Relaxed point defects in KYHgTe3 (Cmcm)

Each is one defect in a periodic cell, named by the atoms that it adds and removes. Nearby atoms may have rearranged, and its site needn't be the most stable one. Unless it was free, the lattice is the bulk crystal's, which may come from another functional.

Te in place of one Y atom (Hg8K8Te25Y7, charge +1), relaxed in r2SCAN+rVV10:
48
Lattice="-6.6617 -7.7374 0 4.4412 0 11.6971 -11.1029 7.7374 0" pbc="T T T"
Te -11.104 7.734 0
Te -2.183 -2.083 0.481
Te -11.103 -2.113 0.589
Te -6.668 -2.117 0.561
Te -8.908 5.698 0.55
Te -6.684 -6.618 2.835
K -8.884 -3.775 2.944
Hg -2.32 -0.702 2.933
Hg -6.687 -0.634 2.927
Te -13.284 1.23 2.929
Te -8.887 1.212 2.913
Te -4.46 1.189 2.907
K -4.485 -3.796 2.965
Hg -15.462 -0.639 2.982
Hg -11.088 -0.641 2.959
K -11.076 4.024 2.954
K -6.64 3.967 3.022
Te -2.251 -2.157 5.289
Te -6.689 -2.109 5.288
Te -8.831 5.637 5.35
Te -11.119 -2.073 5.353
Y -8.871 0.025 5.845
Y -4.455 -0.02 5.847
Y -13.302 0.079 5.816
Y -0.022 -0.075 5.875
Te -4.492 -5.635 6.345
Te -2.206 2.078 6.34
Te -6.639 2.114 6.403
Te -11.076 2.162 6.404
K -6.684 -3.964 8.671
K -2.25 -4.022 8.746
Hg -2.237 0.641 8.731
Hg 2.136 0.64 8.711
K -8.842 3.796 8.732
K -4.439 3.776 8.749
Te -8.864 -1.188 8.785
Te -4.441 -1.209 8.779
Te -0.043 -1.231 8.761
Hg -6.639 0.638 8.764
Hg -11.007 0.7 8.756
Te -6.643 6.617 8.861
Te -4.413 -5.701 11.145
Te -6.66 2.117 11.131
Te -2.218 2.114 11.1
Te -11.148 2.078 11.211
Y -8.821 0.005 11.692
Y -4.442 0.002 11.694
Y -0.062 -0.008 11.695

Te in place of one Y atom (Hg8K8Te25Y7, charge -1), relaxed in r2SCAN+rVV10:
48
Lattice="-6.6617 -7.7374 0 4.4412 0 11.6971 -11.1029 7.7374 0" pbc="T T T"
Y -4.456 0 0.045
Te -11.118 -2.114 0.512
Te -6.667 -2.115 0.575
Te -2.178 -2.033 0.621
Te -8.938 5.72 0.592
K -8.911 -3.751 2.84
Te -13.321 1.231 2.805
Hg -11.097 -0.588 2.858
Hg -6.669 -0.617 2.931
Te -8.875 1.235 2.882
K -6.686 4.027 2.936
K -4.427 -3.742 2.981
Hg -15.696 -0.465 2.959
Hg -2.127 -0.528 3.009
Te -4.464 1.217 2.964
K -11.123 4.025 2.983
Te -6.712 -6.358 3.318
Te -11.065 -2.1 5.17
Te -8.916 5.633 5.237
Te -6.68 -2.104 5.285
Te -2.259 -2.115 5.35
Y -13.329 0.019 5.726
Y -8.892 0.01 5.806
Y -4.447 -0.008 5.874
Y -0.007 -0.022 5.946
Te -11.083 2.11 6.341
Te -4.423 -5.637 6.436
Te -6.659 2.108 6.396
Te -2.271 2.098 6.505
Te -6.638 6.338 8.344
K -6.653 -4.036 8.745
K -2.219 -4.035 8.712
Te -8.878 -1.225 8.708
Hg -11.229 0.504 8.674
Hg 2.36 0.458 8.717
Hg -6.674 0.613 8.746
K -8.926 3.722 8.726
Te -4.467 -1.236 8.796
Hg -2.237 0.585 8.819
K -4.427 3.74 8.843
Te -0.021 -1.238 8.869
Te -4.408 -5.746 11.092
Te -11.19 2.004 11.064
Te -6.68 2.099 11.108
Te -2.221 2.104 11.169
Y -8.895 -0.016 11.63
Y -4.45 -0.004 11.688
Te -6.678 7.713 11.692

Te in place of one Y atom (Hg8K8Te25Y7, charge -3), relaxed in r2SCAN+rVV10:
48
Lattice="-6.6617 -7.7374 0 4.4412 0 11.6971 -11.1029 7.7374 0" pbc="T T T"
Y -8.814 0.078 0.013
Y -4.166 0.076 0.037
Te -11.087 -1.953 0.419
Te -8.714 5.574 0.509
Te -6.627 -1.984 0.592
Te -2.6 -2.556 0.73
Hg -15.725 -0.551 2.684
K -11.077 4.008 2.747
Hg -2.169 -0.849 2.838
Hg -11.014 -0.6 2.842
K -6.559 4.019 2.806
Te -13.298 1.175 2.886
Te -8.821 1.268 2.945
K -8.77 -3.703 2.985
Hg -6.584 -0.59 2.965
Te -4.358 1.171 3.02
Te -6.775 -6.577 3.118
K -4.532 -3.953 3.17
Te -11.005 -2.126 5.15
Te -8.878 5.61 5.118
Te -6.661 -2.093 5.337
Te -2.224 -2.185 5.38
Y -13.274 -0.069 5.762
Y -4.38 -0.059 5.868
Y 0.03 -0.116 5.872
Y -8.893 0.044 5.866
Te -6.588 2.079 6.383
Te -2.189 2.059 6.414
Te -11.125 2.021 6.473
Te -4.4 -5.752 6.571
Te -6.476 6.167 8.373
K -6.703 -3.947 8.587
K -8.858 3.749 8.612
Te -8.867 -1.188 8.716
Hg 2.387 0.184 8.708
Te -0.059 -1.307 8.838
Te -4.392 -1.184 8.803
Hg -6.655 0.616 8.771
Hg -2.151 0.629 8.793
K -4.321 3.646 8.866
K -2.331 -4.166 9.043
Hg -11.357 0.492 9.049
Te -10.851 2.326 11.04
Te -6.605 2.125 11.106
Te -2.168 2.113 11.144
Te -3.402 -7.018 11.252
Te -4.965 -4.776 11.479
Y -8.976 0.077 11.644

Te in place of one Y atom (Hg8K8Te25Y7, charge -5), loosely relaxed in r2SCAN+rVV10:
48
Lattice="-6.6617 -7.7374 0 4.4412 0 11.6971 -11.1029 7.7374 0" pbc="T T T"
Te -2.571 -2.693 0.13
Te -1.176 -0.304 0.068
Y -13.382 0.017 0.091
Y -8.893 0.075 0.078
Te -11.016 -2.07 0.549
Te -6.625 -1.954 0.53
Te -8.602 5.487 0.694
K -8.811 -3.855 2.601
Hg -15.96 -0.442 2.631
Hg -11.148 -0.447 2.802
K -11.12 3.958 2.768
Hg -6.625 -0.506 2.891
K -6.433 3.849 2.919
Hg -1.459 -0.785 2.996
Te -4.194 0.95 2.978
Te -13.368 1.275 2.971
Te -8.826 1.316 3.002
K -4.165 -3.259 3.093
Te -6.242 -5.89 3.335
Te -10.971 -2.113 5.075
Te -8.935 5.597 5.061
Te -6.725 -2.066 5.252
Y -0.053 -0.097 5.674
Te -2.329 -2.264 5.816
Y -13.333 -0.148 5.787
Y -4.382 -0.106 5.909
Y -8.911 0.009 5.886
Te -6.64 2.067 6.409
Te -2.286 2.088 6.372
Te -11.163 1.974 6.472
Te -4.374 -5.881 6.609
K -6.726 -3.838 8.295
Te -6.6 6.068 8.355
K -9.013 3.652 8.63
Te 0.02 -1.136 8.723
Te -8.927 -1.17 8.784
Hg -6.695 0.612 8.812
Hg -2.108 0.701 8.791
K -2.264 -3.998 8.938
Te -4.443 -1.104 8.879
Hg -11.524 0.407 8.931
K -4.37 3.657 8.887
Hg 2.422 0.662 9.112
Te -5.036 -4.906 10.953
Te -11.136 2.022 11.127
Te -6.683 2.114 11.163
Te -2.266 2.132 11.178
Y 0.262 0.091 11.619

Te in place of one Y atom (Hg8K8Te25Y7, charge -2, atomic moments summing to 0.6 μB), loosely relaxed in r2SCAN+rVV10:
48
Lattice="-6.6617 -7.7374 0 4.4412 0 11.6971 -11.1029 7.7374 0" pbc="T T T"
Y -8.82 0.067 0.009
Y -4.289 0.115 0.005
Te -11.06 -2.004 0.424
Te -8.749 5.565 0.522
Te -2.454 -2.307 0.592
Te -6.61 -1.997 0.594
Hg -15.695 -0.58 2.73
Hg -11.026 -0.624 2.843
K -11.069 4.008 2.783
K -6.585 4.01 2.826
Hg -2.186 -0.766 2.907
Te -13.298 1.176 2.884
Te -8.835 1.246 2.934
Hg -6.622 -0.609 2.983
Te -4.397 1.161 3.015
Te -6.74 -6.56 3.11
K -4.503 -3.893 3.054
K -8.778 -3.723 3.06
Te -11.021 -2.123 5.171
Te -8.877 5.607 5.155
Te -2.227 -2.195 5.343
Te -6.643 -2.118 5.342
Y -13.279 -0.08 5.785
Y -4.393 -0.055 5.876
Y 0.035 -0.098 5.86
Y -8.877 0.022 5.858
Te -11.109 2.044 6.429
Te -6.6 2.079 6.381
Te -2.186 2.054 6.413
Te -4.402 -5.744 6.581
Te -6.464 6.189 8.415
K -6.693 -3.953 8.632
K -8.868 3.727 8.647
Te -8.874 -1.193 8.724
Hg 2.393 0.208 8.719
Te -0.047 -1.285 8.836
Te -4.393 -1.196 8.804
Hg -6.655 0.611 8.762
Hg -2.167 0.632 8.793
K -4.347 3.634 8.827
Hg -11.278 0.539 8.896
K -2.303 -4.125 8.973
Te -6.635 2.091 11.117
Te -2.205 2.145 11.13
Te -10.962 2.24 11.067
Te 3.332 0.64 11.285
Te -4.915 -4.861 11.566
Y -8.987 0.027 11.664

Te in place of one Hg atom (Hg7K8Te25Y8, charge +2), relaxed in r2SCAN+rVV10:
48
Lattice="-6.6617 -7.7374 0 4.4412 0 11.6971 -11.1029 7.7374 0" pbc="T T T"
Te -11.141 -2.158 0.461
Te -2.184 -2.131 0.5
Te -8.88 5.621 0.573
Te -6.632 -1.907 0.818
Te -6.649 -6.508 2.949
K -4.343 -3.805 2.907
K -8.91 -3.648 2.909
Hg -11.454 -0.979 2.925
Hg -1.93 -0.862 2.926
Hg -15.538 -0.585 2.922
Te -9.339 1.063 2.891
Te -13.296 1.192 2.899
Te -4.013 1.161 2.948
K -6.766 3.809 2.91
K -11.077 4.022 2.918
Te -6.656 -0.122 3.004
Te -6.619 -2.022 5.089
Te -8.886 5.619 5.272
Te -11.169 -2.202 5.361
Te -2.179 -2.143 5.363
Y -13.368 -0.012 5.86
Y -9.059 -0.018 5.924
Y -4.243 0.045 5.938
Y 0.055 -0.005 5.853
Te -6.663 2.001 6.234
Te -4.451 -5.599 6.412
Te -11.137 2.111 6.384
Te -2.142 2.151 6.498
K -8.89 3.761 8.639
K -2.19 -3.996 8.698
Te -8.905 -1.238 8.734
Hg -6.689 0.601 8.659
Te -4.425 -1.229 8.767
Te 0.02 -1.188 8.831
Hg -11.118 0.639 8.757
Hg 2.252 0.668 8.78
K -4.462 3.748 8.788
Te -6.67 6.542 8.778
K -6.659 -4.011 8.913
Hg -2.193 0.645 8.86
Te -6.737 2.12 11.003
Te -4.347 -5.569 11.148
Te -11.095 2.123 11.115
Te -2.238 2.054 11.268
Y -4.612 0.047 11.598
Y 0.182 0.08 11.632
Y -13.27 -0.004 11.694
Y -8.931 -0.01 11.683

Te in place of one Hg atom (Hg7K8Te25Y8, charge +1, atomic moments summing to 0.6 μB), loosely relaxed in r2SCAN+rVV10:
48
Lattice="-6.6617 -7.7374 0 4.4412 0 11.6971 -11.1029 7.7374 0" pbc="T T T"
Y -17.725 -0.005 0.002
Te -11.144 -2.174 0.464
Te -2.185 -2.136 0.497
Te -6.644 -1.929 0.633
Te -8.881 5.619 0.579
Te -6.642 -6.51 2.941
K -4.408 -3.726 2.911
K -8.838 -3.584 2.915
Hg -11.484 -0.99 2.924
Hg -1.936 -0.867 2.932
Hg -15.544 -0.585 2.924
Te -9.383 1.017 2.908
Te -13.32 1.2 2.909
Te -3.961 1.158 2.941
K -6.758 3.745 2.913
K -11.084 4.007 2.912
Te -6.65 0.006 2.959
Te -6.616 -2.009 5.232
Te -8.884 5.614 5.27
Te -11.166 -2.202 5.368
Te -2.171 -2.153 5.369
Y 0.045 -0.004 5.848
Y -13.355 -0.019 5.857
Y -8.995 -0.036 5.919
Y -4.312 0.02 5.912
Te -6.67 2.051 6.307
Te -4.441 -5.61 6.409
Te -11.125 2.099 6.389
Te -2.162 2.134 6.47
K -2.184 -3.986 8.747
Hg -6.687 0.601 8.697
K -8.884 3.75 8.661
K -6.655 -3.993 8.836
Te -8.91 -1.236 8.762
Te -4.426 -1.221 8.77
Te 0.029 -1.185 8.806
Hg -11.116 0.635 8.759
Hg -2.194 0.642 8.83
Hg 2.254 0.666 8.781
K -4.464 3.738 8.774
Te -6.666 6.535 8.78
Te -6.713 2.106 11.047
Te -4.364 -5.581 11.144
Te -11.091 2.11 11.123
Te -2.238 2.099 11.21
Y -4.551 0.019 11.62
Y 0.124 0.06 11.641
Y -8.914 -0.017 11.695

K in place of one Te atom (Hg8K9Te23Y8, charge +1), relaxed in r2SCAN+rVV10:
48
Lattice="-6.6617 -7.7374 0 4.4412 0 11.6971 -11.1029 7.7374 0" pbc="T T T"
Y -13.299 -0.073 0.057
Y -9 0.29 0.131
Y -4.351 0.321 0.137
Y -11.098 7.695 0.057
Te -10.942 -2.061 0.634
Te -2.391 -2.031 0.623
Te -8.9 5.611 0.609
Hg -6.673 -0.876 2.14
Hg -2.297 -0.498 2.945
K -11.123 3.947 2.931
Te -6.65 -6.525 2.964
Hg -15.567 -0.664 2.988
Hg -11.005 -0.612 3.022
Te -13.318 1.126 2.965
Te -8.828 1.236 3.022
Te -4.53 1.238 3.043
K -6.657 4.022 2.96
K -8.963 -3.819 3.164
K -4.333 -3.831 3.177
Te -6.629 -2.03 5.06
Te -2.213 -2.082 5.269
Te -11.117 -2.141 5.361
Te -8.926 5.593 5.354
Y -8.815 -0.072 5.846
Y -13.325 -0.073 5.87
Y -4.481 -0.037 5.892
Y -0.037 -0.035 5.895
Te -4.484 -5.714 6.402
Te -11.06 2.025 6.362
Te -2.239 2.081 6.407
Te -6.646 2.066 6.504
K -2.219 -3.933 8.11
K -6.673 -3.885 8.553
K -8.924 3.762 8.705
Te -8.897 -1.211 8.832
Hg -11.132 0.638 8.756
Hg 2.238 0.6 8.793
Hg -2.227 0.717 8.807
K -4.45 3.761 8.766
Te -6.675 6.518 8.844
Hg -6.657 0.589 8.851
Te -4.372 -1.203 8.997
Te -0.055 -1.166 8.982
Te -4.36 -5.529 11.109
Te -11.066 2.033 11.178
Te -6.778 2.186 11.164
Te -2.223 2.226 11.157
K -2.061 -3.041 11.397

K in place of one Te atom (Hg8K9Te23Y8, charge +3), loosely relaxed in r2SCAN+rVV10:
48
Lattice="-6.6617 -7.7374 0 4.4412 0 11.6971 -11.1029 7.7374 0" pbc="T T T"
Y -17.687 0.005 0.021
Y -13.394 -0.045 0.033
Te -11.024 -2.121 0.545
Te -2.372 -2.012 0.575
Te -8.92 5.61 0.571
Te -6.638 -6.484 2.936
Hg -15.551 -0.631 2.94
Te -13.283 1.128 2.918
Te -9.043 1.163 2.88
Te -4.347 1.254 2.917
K -6.73 3.939 2.895
K -11.125 4.006 2.92
Hg -11.177 -0.815 2.993
Hg -2.135 -0.611 2.956
K -8.97 -3.785 3.216
K -4.228 -3.895 3.256
Hg -6.681 -0.071 3.486
Te -6.606 -2.185 5.216
Te -2.164 -2.081 5.318
Te -8.933 5.614 5.293
Te -11.195 -2.221 5.367
Y -13.359 -0.062 5.848
Y 0.017 0.013 5.856
Y -8.97 -0.165 5.951
Y -4.363 -0.053 5.989
Te -11.072 2.011 6.299
Te -6.686 1.971 6.343
Te -4.464 -5.64 6.38
Te -2.223 2.113 6.431
K -2.152 -3.94 8.216
K -8.935 3.819 8.512
K -6.684 -3.944 8.726
Hg -6.736 0.547 8.73
Hg -11.134 0.68 8.729
Hg 2.326 0.668 8.745
K -4.497 3.715 8.725
Te -8.955 -1.256 8.831
Hg -2.217 0.708 8.791
Te -6.655 6.545 8.823
Te -4.403 -1.217 8.932
Te 0.026 -1.099 8.934
Te -4.174 -5.348 11.028
Te -6.907 2.246 10.994
Te -11.075 2.123 11.121
Te -2.255 1.847 11.329
K -1.885 -2.722 11.609
Y -4.851 0.294 11.641
Y 0.411 0.448 11.651

K in place of one Te atom (Hg8K9Te23Y8, charge -1), relaxed in r2SCAN+rVV10:
48
Lattice="-6.6617 -7.7374 0 4.4412 0 11.6971 -11.1029 7.7374 0" pbc="T T T"
Y -13.271 -0.097 0.046
Y -8.967 0.263 0.046
Y 0.009 0.026 0.139
Te -10.935 -2.064 0.591
Te -2.359 -2.042 0.592
Te -8.872 5.603 0.62
Hg -6.681 -0.791 2.04
Te -13.28 1.123 2.919
Te -4.489 1.178 2.916
Hg -15.529 -0.688 3.033
Hg -10.997 -0.601 2.968
Hg -2.253 -0.588 2.984
Te -8.844 1.285 2.964
K -11.112 4.007 3.001
K -6.601 3.99 2.976
Te -6.617 -6.626 3.098
K -8.932 -3.883 3.118
K -4.277 -3.805 3.181
Te -6.635 -1.984 4.997
Te -11.079 -2.096 5.337
Te -2.154 -2.061 5.363
Te -8.84 5.569 5.405
Y -8.808 -0.012 5.796
Y -4.44 -0.022 5.774
Y -13.334 -0.002 5.904
Te -4.395 -5.629 6.106
Y 0.101 -0.062 6.249
Te -2.206 2.047 6.439
Te -11.025 2.065 6.388
Te -6.612 2.092 6.465
K -2.415 -4.326 8.388
K -6.69 -3.816 8.369
K -8.908 3.811 8.721
Te -8.907 -1.187 8.787
Hg -11.188 0.582 8.753
Hg -6.625 0.589 8.808
Hg -2.211 0.591 8.799
Hg 1.58 0.969 8.841
K -4.537 3.906 8.757
Te -4.443 -1.225 8.932
Te -6.9 6.782 8.865
Te -0.433 -1.637 9.013
Te -6.742 2.178 11.136
Te -2.196 2.213 11.075
Te -10.976 1.992 11.192
Te -4.19 -5.413 11.493
Y 0.224 0.322 11.509
K -1.895 -3.123 11.594

K in place of one Y atom (Hg8K9Te24Y7, charge -2), relaxed in r2SCAN+rVV10:
48
Lattice="-6.6617 -7.7374 0 4.4412 0 11.6971 -11.1029 7.7374 0" pbc="T T T"
Y -4.424 0.004 0.016
Te -11.052 -2.103 0.547
Te -6.704 -2.09 0.566
Te -8.632 5.482 0.647
Te -2.472 -2.253 0.661
K -8.875 -3.778 2.848
Hg -15.633 -0.598 2.835
Hg -11.114 -0.608 2.889
Hg -6.663 -0.605 2.913
Hg -2.147 -0.643 2.869
Te -13.319 1.221 2.878
Te -8.882 1.231 2.923
K -11.109 4.037 2.86
K -4.489 -3.8 3.031
Te -4.436 1.203 2.963
K -6.612 3.971 3.021
Te -6.685 -6.495 3.126
Te -11.074 -2.091 5.249
Te -6.692 -2.086 5.284
Te -2.228 -2.1 5.322
Te -8.896 5.648 5.252
Y -13.334 0.022 5.792
Y -8.901 0.031 5.84
Y -4.425 -0.024 5.85
Y 0.009 -0.017 5.897
Te -4.429 -5.645 6.441
Te -11.098 2.105 6.376
Te -6.636 2.093 6.41
Te -2.251 2.096 6.443
Te -6.64 6.49 8.559
K -6.711 -3.969 8.678
Te -8.888 -1.2 8.727
K -8.841 3.799 8.671
K -2.218 -4.033 8.841
Te -4.443 -1.226 8.768
Te -0.006 -1.219 8.81
Hg -11.183 0.639 8.824
Hg -6.662 0.609 8.779
Hg -2.209 0.611 8.802
K -4.448 3.78 8.846
Hg 2.311 0.596 8.855
Te -4.69 -5.488 11.045
Te -10.861 2.247 11.033
Te -6.624 2.092 11.127
Te -2.271 2.105 11.144
Y -8.903 -0.006 11.673
Y -4.442 0.002 11.693
K -6.665 7.73 11.693

K in place of one Y atom (Hg8K9Te24Y7, charge -1, atomic moments summing to 0.7 μB), relaxed in r2SCAN+rVV10:
48
Lattice="-6.6617 -7.7374 0 4.4412 0 11.6971 -11.1029 7.7374 0" pbc="T T T"
Y -4.445 0.004 0.023
Te -11.054 -2.121 0.544
Te -6.703 -2.108 0.569
Te -8.613 5.48 0.638
Te -2.482 -2.256 0.656
Hg -15.615 -0.61 2.835
K -8.874 -3.787 2.875
Hg -2.17 -0.657 2.877
Hg -11.109 -0.623 2.89
Hg -6.666 -0.62 2.92
Te -13.312 1.211 2.869
Te -8.88 1.222 2.908
K -11.107 4.041 2.873
Te -4.443 1.194 2.965
K -6.616 3.967 3.044
Te -6.686 -6.519 3.114
K -4.487 -3.815 3.051
Te -11.072 -2.092 5.254
Te -6.69 -2.094 5.289
Te -2.229 -2.105 5.328
Te -8.892 5.651 5.26
Y -13.328 0.022 5.791
Y -8.897 0.033 5.835
Y -4.429 -0.026 5.857
Y 0.003 -0.017 5.898
Te -4.433 -5.649 6.433
Te -11.098 2.11 6.367
Te -6.635 2.099 6.406
Te -2.252 2.098 6.436
K -8.842 3.813 8.648
Te -6.639 6.516 8.57
K -6.708 -3.965 8.653
Te -8.881 -1.192 8.727
K -2.22 -4.04 8.825
Te -4.446 -1.218 8.783
Te -0.015 -1.209 8.822
Hg -6.66 0.623 8.774
Hg -2.216 0.626 8.8
Hg -11.158 0.655 8.815
K -4.451 3.788 8.819
Hg 2.292 0.607 8.855
Te -10.848 2.251 11.039
Te -4.709 -5.484 11.054
Te -6.625 2.111 11.125
Te -2.271 2.122 11.147
Y -8.881 -0.005 11.669
Y -4.443 0.002 11.694
K -6.664 7.732 11.693

K in place of one Hg atom (Hg7K9Te24Y8, charge -1), relaxed in r2SCAN+rVV10:
48
Lattice="-6.6617 -7.7374 0 4.4412 0 11.6971 -11.1029 7.7374 0" pbc="T T T"
Y -13.329 -0.003 0.019
Te -6.662 -2.165 0.288
Te -11.116 -2.113 0.556
Te -2.207 -2.119 0.552
Te -8.882 5.625 0.558
Te -6.633 -6.559 2.909
K -4.461 -3.76 2.923
K -8.785 -3.696 2.932
Hg -15.533 -0.642 2.929
Hg -11.111 -0.646 2.928
K -6.645 -0.581 2.934
Hg -2.232 -0.644 2.931
Te -13.345 1.2 2.931
Te -9.098 1.316 2.929
Te -4.213 1.339 2.905
K -6.662 3.903 2.916
K -11.146 4.034 2.92
Te -11.129 -2.13 5.297
Te -2.205 -2.122 5.301
Te -8.874 5.616 5.293
Te -6.673 -2.183 5.564
Y -13.322 -0.009 5.847
Y 0.021 0.004 5.829
Y -8.901 -0.038 5.886
Y -4.432 -0.027 5.872
Te -4.415 -5.629 6.38
Te -11.115 2.096 6.442
Te -6.668 2.093 6.35
Te -2.201 2.079 6.424
K -6.649 -3.948 8.72
Te 0.039 -1.198 8.718
Hg -6.692 0.634 8.724
Hg 2.256 0.63 8.734
K -4.432 3.724 8.748
K -2.227 -3.937 8.831
Te -8.921 -1.199 8.82
Te -4.444 -1.156 8.774
Hg -11.131 0.633 8.801
Hg -2.185 0.633 8.801
K -8.888 3.741 8.769
Te -6.655 6.5 8.771
Te -4.432 -5.661 11.099
Te -6.679 2.095 11.097
Te -11.104 2.094 11.165
Te -2.214 2.101 11.167
Y -4.448 -0.014 11.674
Y 0.009 -0.028 11.65
Y -6.66 7.726 11.688

Y in place of one Te atom (Hg8K8Te23Y9, charge +1), loosely relaxed in r2SCAN+rVV10:
48
Lattice="-6.6617 -7.7374 0 4.4412 0 11.6971 -11.1029 7.7374 0" pbc="T T T"
Y -13.34 0.094 0.121
Y -9.07 0.248 0.15
Te -9.005 5.855 0.541
Te -2.426 -1.945 0.577
Te -11.17 -1.979 0.657
Hg -6.618 -1.085 2.028
K -11.04 3.945 2.816
Hg -2.25 -0.508 2.934
Te -4.595 1.134 2.921
K -6.69 4.025 2.905
Te -6.639 -6.549 3.03
Hg -15.494 -0.627 3.01
Te -8.692 1.092 3.018
Te -13.275 1.21 3.02
Hg -10.993 -0.605 3.062
K -9.013 -3.853 3.216
K -4.362 -3.919 3.279
Te -6.629 -2.087 5.074
Te -2.221 -2.133 5.239
Te -8.896 5.54 5.326
Te -11.13 -2.15 5.387
Y -4.468 -0.063 5.731
Y -0.032 -0.116 5.834
Y -13.34 -0.07 5.905
Y -8.805 -0.122 5.894
Te -10.991 2.042 6.292
Te -2.245 1.992 6.408
Te -4.547 -5.863 6.462
Te -6.591 1.982 6.548
K -2.302 -4.097 7.983
K -6.706 -3.91 8.478
K -8.837 3.874 8.648
Hg -11.073 0.752 8.726
Hg -2.321 0.613 8.774
K -4.429 3.802 8.766
Te -6.594 6.659 8.837
Te -8.908 -1.135 8.916
Hg -6.546 0.481 8.886
Te -0.335 -1.476 9.114
Te -4.316 -1.395 9.21
Hg 2.039 0.692 9.155
Te -6.736 2.234 11.133
Te -2.23 2.165 11.123
Te -11.122 2.302 11.176
Y -1.862 -2.93 11.286
Y -2.371 -7.544 11.637
Te -4.093 -4.868 11.59
Y 0.339 0.579 11.603

Y in place of one Te atom (Hg8K8Te23Y9, charge +3), loosely relaxed in r2SCAN+rVV10:
48
Lattice="-6.6617 -7.7374 0 4.4412 0 11.6971 -11.1029 7.7374 0" pbc="T T T"
Y -6.641 -7.595 0.139
Y -4.225 0.495 0.128
Y -13.29 0.066 0.161
Y -9.066 0.289 0.178
Te -2.314 -1.882 0.591
Te -8.919 5.8 0.613
Te -11.089 -2.004 0.689
Hg -6.646 -1.155 2.026
Hg -2.252 -0.414 2.931
K -10.994 3.905 2.888
K -6.713 4.027 2.932
K -4.295 -3.804 3.036
Hg -15.551 -0.598 3.042
Te -8.682 1.031 3.046
Te -4.67 1.099 3.027
Te -13.299 1.208 3.044
Te -6.639 -6.428 3.058
Hg -11.029 -0.622 3.108
K -9.086 -3.873 3.159
Te -6.629 -2.179 5.019
Te -2.187 -2.124 5.161
Te -11.168 -2.197 5.42
Te -8.926 5.596 5.371
Y -4.475 -0.17 5.813
Y -0.07 -0.063 5.845
Y -8.796 -0.215 5.908
Y -13.325 -0.077 5.889
Te -10.958 1.98 6.281
Te -2.31 1.977 6.42
Te -4.566 -5.744 6.454
Te -6.587 1.909 6.545
K -2.145 -3.972 7.844
K -6.78 -3.866 8.486
K -8.844 3.833 8.591
Hg -2.312 0.634 8.802
Hg -11.115 0.782 8.75
K -4.456 3.742 8.761
Hg -4.292 -7.01 8.864
Hg -6.72 0.563 8.926
Te -6.622 6.639 8.937
Te -8.971 -1.157 8.97
Te -0.097 -1.217 9.156
Te -4.244 -1.46 9.266
Y -2.043 -2.843 11.114
Te -11.208 2.425 11.139
Te -4.261 -5.216 11.174
Te -2.245 2.17 11.161
Te -6.762 2.26 11.169

Y in place of one Te atom (Hg8K8Te23Y9, charge -1), loosely relaxed in r2SCAN+rVV10:
48
Lattice="-6.6617 -7.7374 0 4.4412 0 11.6971 -11.1029 7.7374 0" pbc="T T T"
Te -4.424 -4.958 0.143
Y -9.106 0.305 0.125
Te -2.014 -1.751 0.5
Te -8.907 5.806 0.497
Te -11.196 -1.883 0.567
Hg -6.652 -1.035 2.088
K -6.677 4.035 2.79
Te -6.694 -6.516 2.927
Hg -15.541 -0.585 2.936
Te -4.562 1.093 2.939
Te -13.264 1.17 2.926
K -11.049 3.921 2.868
Hg -11.006 -0.607 3.025
Hg -2.261 -0.639 2.991
Te -8.725 1.13 3.016
K -9.022 -3.85 3.147
K -4.312 -3.907 3.429
Te -6.627 -2.069 5.059
Te -11.142 -2.21 5.321
Te -8.939 5.577 5.255
Te -2.171 -2.105 5.39
Y 0.009 0.017 5.647
Y -4.472 -0.058 5.797
Y -8.836 -0.155 5.928
Y -13.317 -0.08 5.878
Te -4.489 -5.788 6.312
Te -11.002 1.902 6.412
Te -2.232 2.018 6.444
Te -6.612 2.007 6.513
K -2.277 -4.285 8.143
K -6.604 -4.01 8.582
Hg -2.119 0.515 8.745
K -8.963 3.795 8.686
Te -6.864 6.669 8.737
Te -8.721 -1.335 8.779
Hg -6.536 0.483 8.839
K -4.491 3.92 8.75
Hg 1.704 0.692 8.962
Te -4.328 -1.323 9.132
Hg -11.022 0.705 9.144
Te -0.434 -1.693 9.357
Te -2.199 2.111 11.105
Te -6.763 2.286 11.054
Te -4.191 -5.044 11.461
Y -2.092 -2.982 11.477
Y -9.072 0.234 11.545
Y -13.103 0.345 11.459
Y 0.352 0.414 11.602

Y in place of one Te atom (Hg8K8Te23Y9, charge +2, atomic moments summing to 0.6 μB), relaxed in r2SCAN+rVV10:
48
Lattice="-6.6617 -7.7374 0 4.4412 0 11.6971 -11.1029 7.7374 0" pbc="T T T"
Y -6.664 -7.579 0.093
Y -13.316 0.092 0.148
Y -9.061 0.268 0.16
Te -2.319 -1.899 0.573
Te -8.931 5.806 0.602
Te -11.13 -1.983 0.682
Hg -6.64 -1.133 1.997
Hg -2.234 -0.424 2.912
Te -4.637 1.109 2.937
K -11.001 3.91 2.88
K -6.703 4.024 2.941
Hg -15.54 -0.607 3.042
Te -8.683 1.047 3.029
Te -13.297 1.211 3.049
Te -6.625 -6.457 3.065
K -9.058 -3.855 3.131
K -4.308 -3.821 3.09
Hg -11.025 -0.608 3.098
Te -6.622 -2.151 5.032
Te -2.192 -2.113 5.171
Te -11.154 -2.184 5.412
Te -8.908 5.58 5.367
Y -4.472 -0.119 5.742
Y -8.791 -0.192 5.9
Y -13.326 -0.066 5.919
Y -0.046 -0.073 5.859
Te -10.951 1.998 6.287
Te -2.283 1.985 6.418
Te -4.546 -5.79 6.478
Te -6.586 1.925 6.558
K -2.198 -4.015 7.866
K -6.75 -3.882 8.484
K -8.833 3.847 8.617
Hg -2.333 0.619 8.792
Hg -11.108 0.776 8.752
K -4.464 3.789 8.767
Hg -6.621 0.495 8.921
Te -6.655 6.701 8.916
Te -8.948 -1.145 8.952
Hg 2.092 0.699 9.018
Te -0.238 -1.383 9.146
Te -4.284 -1.439 9.244
Te -2.229 2.159 11.14
Y -2.027 -2.908 11.169
Te -6.741 2.245 11.153
Te -11.145 2.377 11.167
Te -4.172 -5.075 11.373
Y 0.296 0.518 11.681
